Relaxed structures: amorphous Si16Te62S22

A learned potential made each cell by melting and quenching, and DFT then relaxed it at 0 K.

A cell of the glass, with its volume free (22 S, 16 Si and 62 Te atoms), relaxed in r2SCAN+rVV10:
100
Lattice="15.0996 0 0 0 15.0996 0 0 0 15.0996" pbc="T T T"
Te 4.979 1.625 0.036
Si 14.607 1.705 0.287
S 1.103 3.121 0.273
S 12.948 12.84 0.315
S 14.894 6.413 0.391
Te 9.91 7.358 0.476
Si 4.801 9.718 0.487
Si 14.689 14.055 0.584
Te 5.705 5.62 0.803
S 3.241 8.282 0.869
S 1.345 12.899 0.888
S 4.465 11.756 1.032
S 15.066 9.647 1.145
S 6.564 9.351 1.66
Te 9.772 4.921 1.803
Te 7.815 13.255 1.76
S 14.459 0.501 2.056
Si 1.687 8.905 2.201
Si 0.552 11.414 2.203
Si 6.175 11.376 2.259
Si 12.424 12.45 2.35
Si 5.358 2.157 2.478
Si 14.771 6.202 2.525
Te 10.897 10.517 2.464
Si 7.357 4.803 2.565
S 7.406 2.674 2.867
Te 3.946 4.117 3.233
S 12.911 6.936 3.279
Te 11.322 14.487 3.346
S 14.756 4.269 3.426
S 1.348 7.19 3.419
S 2.112 10.602 3.417
S 14.214 12.241 3.519
Te 4.729 0.186 3.823
Te 9.334 12.72 4.229
Te 9.247 7.347 4.379
Si 13.192 5.233 4.556
Si 7.142 5.982 4.625
Te 6.12 11.843 4.73
S 5.462 7.27 5.019
Te 11.27 3.767 5.169
Te 8.29 0.071 5.452
Te 3.506 2.49 5.523
Te 1.907 13.674 5.572
Te 11.695 9.685 6.139
Te 13.555 0.635 6.184
S 6.892 4.676 6.317
Te 4.476 10.241 6.326
Te 8.941 9.274 6.377
S 13.85 5.839 6.509
Te 0.014 10.074 6.643
Si 5.254 5.995 6.768
Te 14.604 13.065 6.847
Te 11.265 12.571 6.987
Te 3.04 4.914 7.116
Te 10.437 0.352 7.24
Te 0.349 2.254 7.26
Si 12.139 4.823 7.295
Te 5.585 0.931 7.383
Te 3.531 12.577 7.477
Te 7.203 13.726 8.175
S 10.814 6.186 8.256
Te 13.264 9.741 8.633
Te 5.681 7.546 8.769
S 12.429 3.426 8.885
Te 1.905 7.669 9.269
Te 8.605 3.491 9.395
Te 9.853 11.194 9.467
Te 4.602 1.717 9.818
Si 10.847 4.61 9.751
Te 0.437 1.524 9.911
Te 14.389 7.479 10.063
Te 2.472 10.28 10.131
Te 2.584 14.904 10.127
Te 9.434 0.963 10.249
Te 14.795 12.538 10.309
Te 5.755 12.796 10.339
Te 12.775 14.546 10.352
Te 5.835 5.729 10.912
Te 10.643 13.148 11.37
Te 9.915 7.409 11.451
Te 2.371 4.113 11.682
S 11.316 5.164 11.695
Te 8.561 10.04 11.792
Te 14.878 4.815 12.112
Te 5.965 14.778 12.27
Te 3.762 6.391 12.586
Te 12.519 9.343 12.639
Te 14.488 11.38 12.792
Te 9.217 1.994 12.904
Te 2.368 10.211 12.857
Te 5.168 9.479 13.129
Te 8.16 6.728 13.513
Te 7.538 13.163 13.836
S 14.963 0.148 13.948
Te 10.328 10.397 14.03
Te 6.726 3.581 14.197
Te 9.793 14.904 14.36
Si 14.718 4.466 14.633
Te 12.608 3.156 15.007

A cell of the glass, with its volume free (22 S, 16 Si and 62 Te atoms), relaxed in r2SCAN+rVV10:
100
Lattice="14.9107 0 0 0 14.9107 0 0 0 14.9107" pbc="T T T"
Te 3.243 0.149 0.489
Te 8.356 2.408 0.591
S 0.124 2.177 0.7
Te 12.248 9.27 0.967
Si 12.945 2.42 1.088
Te 2.89 4.085 1.053
Te 5.429 5.426 1.138
Si 2.41 10.775 1.112
Te 3.333 8.43 1.238
Te 7.72 14.662 1.206
S 11.944 0.534 1.317
Te 9.421 10.6 1.43
Te 7.892 7.304 1.472
Te 6.656 11.345 1.553
S 0.333 10.75 1.654
Te 10.251 5.643 1.981
S 0.243 14.162 2.052
Si 6.753 3.514 2.228
Si 13.121 14.378 2.708
S 5.3 2.018 2.802
Te 12.625 3.935 3.036
Te 3.324 12.212 2.978
Si 0.802 12.331 3.011
S 12.217 12.478 3.075
Te 14.654 6.973 3.388
Te 10.878 8.857 3.818
Te 8.767 14.59 3.898
Te 6.833 7.531 3.995
Te 9.944 2.197 4.062
Te 8.094 4.338 4.271
Te 2.374 1.068 4.515
Te 2.03 8.127 4.516
S 13.217 0.186 4.713
Si 4.534 2.308 4.778
S 0.128 11.992 5
Te 6.793 12.414 4.998
Si 13.115 12.954 4.978
S 4.206 4.284 5.559
Te 0.15 4.904 5.618
Te 13.016 8.502 5.673
Te 8.786 8.766 5.725
Te 4.855 10.474 6.014
S 5.924 1.623 6.271
Te 12.112 5.572 6.707
Te 1.075 7.229 6.96
Te 11.655 2.745 7.108
Te 1.589 0.701 7.175
Si 5.361 3.473 7.164
Te 12.042 12.564 7.156
Te 2.378 12.779 7.427
Te 8.13 12.301 7.573
Te 11.125 9.718 7.663
S 6.874 4.841 7.81
Te 9.369 14.774 7.842
Te 0.838 3.653 8.236
Te 10.055 6.927 8.255
Te 6.008 9.891 8.417
Te 4.615 13.987 8.698
S 4.395 3.137 9.045
Te 14.871 11.513 8.976
Te 7.38 1.11 9.314
Te 13.333 2.818 9.34
S 4.45 6.578 9.444
Te 14.199 14.795 9.507
Si 5.659 4.805 9.576
Te 2.157 10.248 10.113
Te 13.284 9.164 10.371
Te 5.37 12.013 10.417
S 1.12 6.647 10.578
Te 8.553 9.362 10.677
Te 9.428 3.931 10.837
Te 10.993 6.189 10.848
Te 8.55 12.154 10.797
Te 11.489 12.583 10.957
Si 3.173 6.47 11.14
Si 0.605 8.611 11.289
S 2.383 14.48 11.63
Si 0.352 0.229 11.776
Te 6.912 4.623 11.771
Te 8.359 0.385 11.871
S 0.437 2.383 12.027
S 3.332 4.635 12.215
Te 11.505 0.041 12.344
S 3.84 8.087 12.377
Te 6.019 14.29 13.095
Te 11.921 10.858 13.253
Te 8.53 8.917 13.444
S 0.52 8.623 13.454
S 14.679 14.044 13.502
Si 1.932 13.823 13.613
Te 4.652 1.735 13.702
S 0.026 5.195 13.735
Te 2.833 11.477 13.652
Si 14.46 3.131 13.805
Te 6.214 10.391 13.817
Si 2.162 5.318 13.923
Si 2.394 7.681 13.922
S 12.324 3.09 14.037
Te 10.32 12.712 14.681
Te 11.631 6.796 14.802

A cell of the glass, with its volume free (22 S, 16 Si and 62 Te atoms), relaxed in r2SCAN+rVV10:
100
Lattice="14.9787 0 0 0 14.9787 0 0 0 14.9787" pbc="T T T"
Te 0.08 0.33 0.233
Te 14.576 7.509 0.294
Te 9.458 0 0.409
Te 7.264 1.936 0.406
Te 4.993 10.743 0.369
Te 12.246 13.802 0.429
Te 11.347 2.069 0.518
Te 12.094 8.716 0.736
Te 3.009 0.84 0.756
Te 7.384 7.278 0.871
Te 9.749 4.343 0.977
Te 2.289 5.146 0.969
Te 13.927 10.7 1.612
Te 8.807 9.491 1.961
Si 14.942 1.242 2.586
Te 1.428 12.524 2.662
Te 6.114 1.394 2.877
S 13.991 3.152 2.857
Te 4.28 11.631 2.924
Si 3.645 5.693 3.047
Te 10.99 5.715 2.996
S 5.562 4.757 3.137
Si 6.225 6.809 3.075
S 4.277 7.734 3.211
Te 2.376 1.507 3.337
Te 6.834 13.735 3.434
Te 10.667 12.253 3.645
S 13.759 0.122 4.011
Si 13.826 10.054 4.108
Te 0.874 8.505 4.24
Te 6.729 10.6 4.359
S 2.15 5.149 4.513
Si 13.44 2.122 4.649
S 12.021 9.082 4.571
Te 9.357 14.464 4.61
Te 9.187 5.061 4.956
Te 7.775 7.456 4.964
Si 1.166 12.077 5.122
S 14.06 11.718 5.442
S 11.577 2.699 5.489
Te 4.368 13.987 5.657
S 13.128 5.939 5.845
Te 10.396 10.654 5.912
Te 2.368 10.009 6.026
S 14.691 2.729 6.278
Si 3.081 4.995 6.394
S 4.222 3.171 6.597
Si 12.948 3.938 6.619
Te 7.856 1.897 6.735
Te 1.79 13.9 6.748
Te 5.543 11.48 6.753
S 4.63 6.345 6.954
Te 8.47 12.623 7.373
S 1.466 5.178 7.826
Si 12.833 6.688 7.832
Si 5.189 4.51 7.967
S 11.214 8.086 8.144
Te 7.153 9.025 8.192
Te 11.058 14.269 8.163
Te 7.639 4.41 8.375
Te 14.707 8.134 8.651
Te 9.548 1.505 8.889
Te 4.128 0.526 8.956
Te 12.377 4.459 8.98
S 12.605 11.36 9.075
Si 12.592 9.231 9.336
Te 13.313 0.407 9.483
Te 2.886 11.476 9.52
Si 2.587 5.676 9.581
S 3.348 7.664 9.715
Te 8.398 10.989 9.661
S 4.213 4.32 9.876
Te 5.09 13.12 9.877
Te 6.786 6.611 10.469
Te 7.618 0.98 11.174
Te 9.178 7.831 11.194
Si 12.276 11.347 11.187
Te 2.94 1.376 11.338
S 1.347 5.682 11.333
S 12.165 9.238 11.465
Si 2.426 7.524 11.641
Te 1.219 14.289 11.793
Si 2.966 10.697 11.913
S 10.674 12.59 11.891
Te 12.438 1.027 12.026
S 1.305 9.312 12.06
Te 5.214 9.504 12.246
Te 8.838 3.25 12.3
Te 12.383 5.268 12.353
S 13.83 12.208 12.377
Te 6.577 4.801 12.673
Si 12.29 13.628 12.898
Te 5.537 0.798 13.393
Te 9.963 6.273 13.41
Te 2.684 12.623 13.541
Te 4.052 7.346 13.587
Te 6.896 12.56 14.421
Te 3.94 3.266 14.6
Te 13.794 4.924 14.634
Te 9.178 10.842 14.602

A cell of the glass, with its volume free (22 S, 16 Si and 62 Te atoms), relaxed in r2SCAN+rVV10:
100
Lattice="14.9675 0 0 0 14.9675 0 0 0 14.9675" pbc="T T T"
Te 4.505 5.533 0.119
Te 13.055 9.706 0.248
Te 4.605 9.325 0.284
Si 8.954 14.147 0.332
Si 8.458 6.832 0.53
S 10.508 3.201 0.784
S 7.828 12.384 0.772
Te 4.672 2.906 0.874
S 4.497 13.849 0.948
S 7.507 0.619 1.003
Te 1.472 11.646 0.96
Te 13.788 5.211 1.059
S 10.436 6.693 1.271
S 10.819 14.54 1.302
Te 14.553 7.719 1.572
Si 6.512 13.813 1.69
Si 10.301 4.784 2.245
Si 3.433 12.525 2.303
Te 6.735 6.735 2.359
Te 10.826 10.909 2.485
Te 2.943 6.788 2.56
Te 1.38 0.664 2.936
Te 5.104 10.634 2.854
Te 1.905 4.337 3.273
Te 8.026 4.37 3.329
Te 0.075 10.991 3.316
Te 12.776 12.608 3.498
Te 4.382 3.102 3.662
Te 12.288 4.751 3.822
Te 9.357 1.408 4.119
Te 13.929 0.851 4.19
Te 6.694 13.331 4.186
Te 2.735 13.737 4.433
Te 9.062 10.554 4.649
Te 9.171 7.818 4.746
Te 1.838 8.378 4.755
Te 6.863 0.958 5.189
Te 13.225 7.922 5.386
Te 3.559 10.352 5.719
Te 11.265 1.552 6.134
Te 14.532 2.688 6.324
Te 11.014 4.381 6.377
Te 13.939 10.465 6.392
Te 2.762 5.511 6.553
Te 6.398 7.269 6.616
Te 6.822 4.392 6.918
Te 10.924 7.519 6.893
Te 3.9 3.022 7.169
Te 6.717 10.316 7.2
S 10.385 13.047 7.383
Te 14.213 13.584 7.537
Te 1.512 1.477 7.743
Te 1.494 9.897 7.852
Te 14.563 6.024 8.186
Te 4.119 7.184 8.285
Si 12.104 12.697 8.644
Te 4.845 14.885 8.725
Te 8.891 1.481 8.846
Si 9.726 14.087 9.127
Te 12.386 10.251 9.224
Te 8.494 9.58 9.306
Te 1.023 12.246 9.366
Te 9.469 5.476 9.649
Te 4.669 10.842 9.555
Te 6.849 4.411 9.663
Te 12.514 6.758 9.835
Si 7.046 0.166 9.952
S 7.985 13.213 10.018
Te 1.318 4.846 10.055
Te 12.545 2.733 10.154
S 11.483 13.866 10.333
Te 1.781 8.11 10.793
Si 6.527 9.754 10.882
Si 4.345 0.41 11.134
Si 10.674 3.991 11.312
S 14.946 14.823 11.307
S 2.915 1.965 11.508
Te 10.826 10.079 11.595
Te 2.728 10.598 11.656
Te 14.483 3.772 11.821
S 6.3 0.813 11.871
Te 5.868 7.577 12.008
S 3.337 13.821 12.208
Si 1.802 0.333 12.325
S 9.342 2.714 12.446
S 7.006 10.946 12.612
Te 12.886 8.503 12.677
S 11.375 5.193 12.952
S 9.687 14.115 13.294
Si 14.161 14.941 13.303
Te 1.137 7.577 13.525
S 12.579 1.338 13.704
Si 6.652 9.187 13.778
Te 1.944 5.015 13.867
S 13.158 13.148 13.894
Si 9.829 4.141 13.956
S 7.994 5.226 14.175
S 1.007 0.551 14.286
Si 11.551 14.517 14.273
S 8.565 8.795 14.654

A cell of the glass, with its volume free (22 S, 16 Si and 62 Te atoms), relaxed in r2SCAN+rVV10:
100
Lattice="15.1756 0 0 0 15.1756 0 0 0 15.1756" pbc="T T T"
S 3.757 4.252 0.115
Si 5.711 3.358 0.347
Te 13.688 11.725 0.394
Te 2.001 1.174 1.134
S 7.148 4.748 1.13
Te 9.207 9.933 1.111
Te 8.353 0.987 1.334
Te 8.637 12.749 1.402
Te 5.58 1.114 1.476
Te 6.777 8.834 1.73
Te 14.189 4.104 1.76
Te 12.764 7.533 2.007
Te 0.866 8.563 2.113
Te 2.94 10.44 2.214
Te 0.748 14.252 2.388
Te 10.288 4.62 2.66
Te 6.241 12.711 2.836
Te 1.434 3.284 2.995
Te 11.242 2.004 3.098
Te 12.035 9.972 3.052
Si 6.655 5.187 3.156
S 4.519 5.252 3.45
Te 7.84 7.284 3.814
Te 11.21 13.653 3.759
Te 14.642 10.776 3.868
Te 3.001 14.061 4.135
Te 12.188 5.847 4.231
Te 4.219 9.693 4.546
S 7.1 3.733 4.681
Te 0.608 5.747 4.88
Si 7.597 12.67 4.948
S 8.741 10.861 5.131
Te 9.064 14.705 5.195
Si 5.154 4.385 5.29
Te 12.136 2.586 5.537
Te 13.184 14.13 5.621
Te 15.113 3.39 5.987
S 3.941 2.89 6.227
Te 2.243 10.357 6.291
Te 13.605 11.522 6.395
Te 2.348 13.149 6.559
S 6.37 12.5 6.707
S 5.187 5.81 6.878
Te 9.831 6.43 6.851
Si 7.516 10.712 6.861
S 6.386 8.921 6.968
Te 14.087 8.099 7.543
Te 11.366 8.736 7.634
S 13.64 4.333 7.85
Si 4.208 4.227 7.885
Te 9.451 3.126 8.033
Te 10.252 14.421 8.532
S 14.058 0.837 8.58
Te 8.027 0.864 8.707
S 8.607 10.527 8.69
Si 7.32 8.815 8.895
S 2.469 4.879 8.965
Te 12.083 11.573 9.127
S 2.322 0.819 9.227
Si 13.478 2.792 9.263
Te 8.405 6.577 9.271
S 5.305 3.408 9.515
Si 0.361 1.05 10.122
Si 13.963 8.519 10.058
Te 11.155 3.086 10.281
Te 11.599 7.604 10.453
Te 14.49 10.971 10.485
S 3.61 12.724 10.482
Si 3.694 4.301 10.608
Te 5.537 9.221 10.634
S 14.906 2.972 10.851
Si 2.851 14.707 10.869
Te 11.164 14.961 11.113
Te 0.387 7.037 11.357
S 7.022 12.775 11.565
S 4.592 0.263 11.922
S 4.369 5.829 11.961
Te 11.252 12.264 11.984
Si 5.015 13.356 11.98
Te 0.609 14.619 12.023
S 2.865 3.018 12.097
Te 9.231 9.817 12.239
Si 6.9 10.704 12.168
Te 7.943 7.285 12.725
Te 1.657 10.444 12.696
Te 12.363 6.383 13.052
Si 4.303 4.117 13.245
S 6.243 3.244 13.446
Si 0.333 8.452 13.467
Te 9.157 0.588 13.807
Te 13.088 9.047 14.123
Te 11.2 2.402 14.155
Te 5.443 10.239 14.218
Te 14.64 3.32 14.385
Te 9.908 6.292 14.401
Te 4.612 12.858 14.426
Te 13.442 0.756 14.504
Te 1.191 12.295 14.809
Te 11.458 13.317 14.757
Te 1.515 6.944 15.05

A cell of the glass, with its volume free (22 S, 16 Si and 62 Te atoms), relaxed in r2SCAN+rVV10:
100
Lattice="15.0541 0 0 0 15.0541 0 0 0 15.0541" pbc="T T T"
Te 1.808 9.6 0.084
Te 0.029 12.854 0.198
S 11.841 4.315 0.26
Si 5.496 1.299 0.541
Te 14.79 2.182 0.643
S 14.257 6.774 0.962
S 11.434 10.824 1.007
S 8.826 7.689 1.134
Te 6.103 10.877 1.079
Si 9.963 12.405 1.054
Te 1.888 3.904 1.322
S 6.067 5.968 1.266
S 10.985 14.28 1.302
S 7.138 1.439 1.905
S 3.934 0.973 1.961
Te 0.158 14.665 2.327
Si 7.869 6.237 2.373
S 8.95 4.424 2.708
S 8.902 12.422 2.928
Te 11.861 2.226 3.074
Si 11.89 10.639 3.083
Si 5.526 1.489 3.3
Te 2.475 6.676 3.281
S 13.751 9.597 3.298
Si 10.592 13.706 3.341
Te 5.567 9.559 3.412
Te 12.573 5.877 3.607
Te 2.823 9.382 3.715
S 5.009 3.453 4.021
S 10.595 9.202 4.008
Te 14.398 2.341 4.242
S 12.132 12.47 4.176
Te 1.256 12.702 4.247
S 7.706 6.881 4.393
Si 12.485 8.259 4.403
Si 8.85 5.102 4.726
S 5.832 0.032 4.806
Te 10.36 0.665 4.824
S 2.463 1.225 5.172
Te 2.254 5.565 5.817
Te 11.093 5.308 5.872
Si 5.762 3.841 5.993
Si 1.756 14.442 6.023
S 7.908 3.773 6.139
Si 4.256 0.581 6.172
Te 9.018 11.177 6.457
Te 0.571 8.901 6.599
Te 4.804 6.058 6.736
Te 14.957 11.639 6.743
Te 13.848 2.12 6.895
Te 12.94 8.362 6.91
Te 5.108 10.538 7.029
Te 8.628 13.871 6.986
S 3.499 13.913 7.167
Te 14.839 14.608 7.606
Te 5.103 2.223 7.824
Te 8.051 7.778 7.804
Si 7.357 10.191 8.086
Te 9.736 2.048 8.349
Te 10.935 13.219 8.501
Te 14.451 5.476 8.589
Te 1.159 3.369 8.819
Te 3.459 10.444 9.247
Te 10.11 4.708 9.44
Te 14.697 10.721 9.536
Te 10.136 8.043 9.648
Te 11.476 0.576 9.882
Te 2.207 7.171 10.043
Te 7.39 11.095 10.418
Te 12.601 4.554 10.495
Te 4.783 8.104 10.542
Te 13.265 12.68 10.829
Te 7.661 14.488 10.812
Te 2.662 4.583 10.946
Te 3.485 1.155 11.242
Te 7.324 2.143 11.238
Te 12.863 8.772 11.609
Te 5.586 5.325 11.727
Te 8.312 8.717 11.694
Te 14.885 0.628 11.906
Te 11.319 11.159 12.142
Te 3.075 12.44 12.121
Te 9.892 14.159 12.429
Te 1.2 10.431 12.547
Si 5.44 1.569 12.787
Te 8.088 5.782 12.987
S 14.721 5.121 13.279
Te 1.765 1.805 13.536
Te 11.383 7.386 13.537
Te 11.159 2.794 13.56
Te 12.893 0.537 13.811
Te 5.856 9.105 13.963
Te 8.473 12.246 14.14
S 5.763 14.894 14.062
S 5.141 3.005 14.358
Si 13.095 5.852 14.457
Te 2.847 7.13 14.549
Te 2.634 13.535 14.659
Si 7.191 7.14 14.915
Si 0.801 5.742 15.027
